Relaxed crystal structures

CaNiPd6 (Fm-3m), relaxed in r2SCAN:
{"group": "Fm-3m", "cell": {"a": 7.896}, "sites": [["Ca", "4a", 0, 0, 0], ["Ni", "4b", 0.5, 0.5, 0.5], ["Pd", "24d", 0, 0.25, 0.25]]}

Ni3Pd9B2 (P-3m1), relaxed in r2SCAN:
{"group": "P-3m1", "cell": {"a": 5.667, "c": 6.923}, "sites": [["Ni", "1a", 0, 0, 0], ["Ni", "2d", "1/3", "2/3", 0.6609], ["B", "2d", "1/3", "2/3", 0.1896], ["Pd", "3e", 0.5, 0, 0], ["Pd", "6i", 0.1606, 0.8394, 0.3391]]}

Pd6B (P-3m1), no spin, relaxed in r2SCAN:
{"group": "P-3m1", "cell": {"a": 5.735, "c": 6.968}, "sites": [["Pd", "1a", 0, 0, 0], ["Pd", "2d", "1/3", "2/3", 0.6608], ["B", "2d", "1/3", "2/3", 0.1921], ["Pd", "3e", 0.5, 0, 0], ["Pd", "6i", 0.1605, 0.8395, 0.3372]]}

NiPd2Se (Cmcm), relaxed in r2SCAN:
{"group": "Cmcm", "cell": {"a": 7.766, "b": 5.505, "c": 5.599}, "sites": [["Ni", "4a", 0, 0, 0], ["Pd", "8g", 0.1952, 0.3184, 0.25], ["Se", "4c", 0, 0.6817, 0.25]]}

NiPd5B (Cm), relaxed in r2SCAN:
{"group": "Cm", "cell": {"a": 4.881, "b": 8.446, "c": 4.848, "beta": 108.72}, "sites": [["B", "2a", 0, 0, 0], ["Ni", "2a", 0.7451, 0, 0.247], ["Pd", "2a", 0.2551, 0, 0.7325], ["Pd", "4b", 0.2634, 0.1719, 0.2457], ["Pd", "4b", 0.7457, 0.1676, 0.7341]]}

Pd6B (C2/m), no spin, relaxed in r2SCAN:
{"group": "C2/m", "cell": {"a": 4.916, "b": 8.584, "c": 4.922, "beta": 109.14}, "sites": [["Pd", "4i", 0.2561, 0, 0.7441], ["Pd", "8j", 0.2457, 0.3294, 0.745], ["B", "2a", 0, 0, 0]]}

Ni2Pd16B3 (C2/m), relaxed in r2SCAN:
{"group": "C2/m", "cell": {"a": 4.9, "b": 8.471, "c": 14.674, "beta": 109.21}, "sites": [["B", "2a", 0, 0, 0], ["B", "4i", 0.0009, 0, 0.331], ["Ni", "4i", 0.2538, 0, 0.2482], ["Pd", "4i", 0.7535, 0, 0.0893], ["Pd", "4i", 0.7351, 0, 0.4149], ["Pd", "8j", 0.2574, 0.1689, 0.0869], ["Pd", "8j", 0.7396, 0.1727, 0.2487], ["Pd", "8j", 0.2536, 0.1692, 0.4179]]}
